Relaxed point defects in SnO2 (Pbcn)

Each is one defect in a periodic cell, named by the atoms that it adds and removes. Nearby atoms may have rearranged, and its site needn't be the most stable one. Unless it was free, the lattice is the bulk crystal's, which may come from another functional.

Sn in place of one O atom (O95Sn49, charge +5, atomic moments summing to 0.8 μB), loosely relaxed in r2SCAN:
144
Lattice="9.4426 -5.7577 0 -9.4426 -5.7577 0 0 0 -15.9014" pbc="T T T"
O -8.072 -5.043 -15.451
O -3.746 -7.934 -15.414
O 0.99 -7.928 -15.422
O 5.699 -7.939 -15.441
O 1.369 -5.052 -15.418
O 6.068 -5.059 -15.41
O -3.359 -5.048 -15.417
O 1.005 -2.176 -15.437
Sn 0.01 -9.531 -14.58
Sn -2.372 -6.654 -14.6
Sn 2.339 -6.653 -14.556
Sn 7.068 -6.668 -14.597
Sn -7.091 -6.648 -14.594
Sn -4.726 -3.773 -14.591
Sn 0.019 -3.768 -14.571
Sn 4.698 -3.778 -14.576
O -1.348 -8.222 -13.723
O 3.364 -8.243 -13.71
O -1.032 -5.352 -13.726
O 3.684 -5.357 -13.688
O 8.433 -5.368 -13.748
O -5.769 -5.337 -13.71
O -1.339 -2.473 -13.717
O 3.373 -2.467 -13.696
O 1.029 -9.777 -12.752
O -3.404 -6.852 -12.795
O 6.035 -6.894 -12.806
O -3.714 -4.004 -12.778
O 1.038 -4.038 -12.781
O 5.726 -3.988 -12.793
O 1.31 -1.166 -12.811
O 1.299 -6.931 -12.725
Sn -0.013 -11.43 -12
Sn -2.409 -8.454 -12.001
Sn 2.383 -8.532 -11.952
Sn -4.754 -5.614 -11.965
Sn -0.056 -5.619 -11.973
Sn 4.753 -5.6 -11.961
Sn -2.363 -2.736 -11.973
Sn 2.348 -2.751 -11.943
O -1.222 -9.876 -11.179
O 3.475 -6.962 -11.075
O -1.205 -7.013 -11
O -6.002 -6.928 -11.033
O -5.839 -4.071 -10.977
O -1.153 -4.083 -11.043
O 3.564 -4.108 -10.992
O -1.263 -1.191 -11.046
O -8.499 -5.305 -10.159
O 0.924 -5.334 -10.158
O -3.367 -2.447 -10.171
O -3.321 -8.237 -10.145
O -3.752 -5.405 -10.135
O 5.681 -5.35 -10.121
O 1.341 -2.464 -10.137
O 1.471 -8.324 -9.846
Sn -0.264 -9.505 -9.513
Sn 2.457 -6.352 -9.48
Sn -4.62 -3.771 -9.353
Sn -7.099 -6.606 -9.331
Sn -2.339 -6.624 -9.314
Sn 7.097 -6.616 -9.334
Sn -0.071 -3.726 -9.326
Sn 4.701 -3.683 -9.32
O -0.954 -7.969 -8.38
O 3.767 -7.853 -8.446
O -5.679 -7.817 -8.384
O -1.368 -5.061 -8.395
O 3.345 -4.965 -8.364
O 8.111 -5.039 -8.397
O -1.057 -2.185 -8.419
O -6.305 -4.857 -8.299
Sn 2.162 -8.842 -7.775
O 1.242 -0.77 -7.57
O 1.479 -6.724 -7.519
O -3.257 -6.534 -7.467
O 6.129 -6.479 -7.508
O 0.938 -3.676 -7.481
O -3.779 -3.593 -7.504
O 5.75 -3.64 -7.535
Sn -4.57 -7.855 -6.585
Sn 4.865 -7.72 -6.552
Sn 2.358 -4.869 -6.566
Sn 7.073 -4.904 -6.596
Sn -2.434 -4.85 -6.616
Sn -0.085 -2.085 -6.627
Sn -0.239 -7.585 -6.523
Sn -7.238 -5.636 -6.105
O 3.197 -9.011 -5.96
O -1.343 -9.065 -5.756
O -5.463 -6.205 -5.754
O 3.725 -6.182 -5.764
O 8.453 -6.186 -5.757
O 3.386 -3.266 -5.758
O -1.05 -6.019 -5.678
O -1.412 -3.281 -5.738
O 1.259 -1.534 -4.986
O 1.116 -10.279 -4.899
O 1.045 -7.425 -4.913
O 6 -4.585 -4.87
O -3.498 -4.537 -4.872
O 1.262 -4.541 -4.853
O -3.54 -7.475 -4.837
O 5.844 -7.447 -4.824
Sn 2.318 -8.741 -3.992
Sn -2.357 -8.8 -3.907
Sn -4.602 -5.911 -3.888
Sn 0.015 -5.856 -3.89
Sn 4.728 -5.886 -3.944
Sn -2.381 -3.047 -3.922
Sn 2.41 -3.02 -3.942
Sn -0.102 -0.151 -3.911
O -6.099 -4.664 -3.259
O 3.662 -7.51 -3.153
O -1.338 -10.374 -3.067
O -5.738 -7.481 -3.114
O -1.032 -7.498 -3.111
O -1.33 -4.619 -3.079
O 3.422 -4.617 -3.098
O -0.999 -1.805 -3.143
O -3.397 -9.051 -2.171
O 1.331 -9.049 -2.233
O -8.429 -6.174 -2.228
O 1.041 -6.177 -2.179
O 5.736 -6.176 -2.194
O -3.405 -3.301 -2.186
O 1.348 -3.284 -2.219
O -3.679 -6.168 -2.132
Sn -7.079 -4.868 -1.365
Sn -4.737 -7.752 -1.301
Sn -0.012 -7.754 -1.315
Sn 4.692 -7.743 -1.329
Sn 2.371 -4.869 -1.309
Sn 7.059 -4.861 -1.283
Sn -2.345 -4.844 -1.284
Sn 0.006 -1.991 -1.315
O -0.997 -9.348 -0.468
O -6.104 -6.465 -0.496
O -1.361 -6.461 -0.474
O 3.342 -6.475 -0.463
O 8.058 -6.482 -0.498
O -5.715 -3.608 -0.511
O -0.978 -3.58 -0.464
O 3.712 -3.586 -0.465
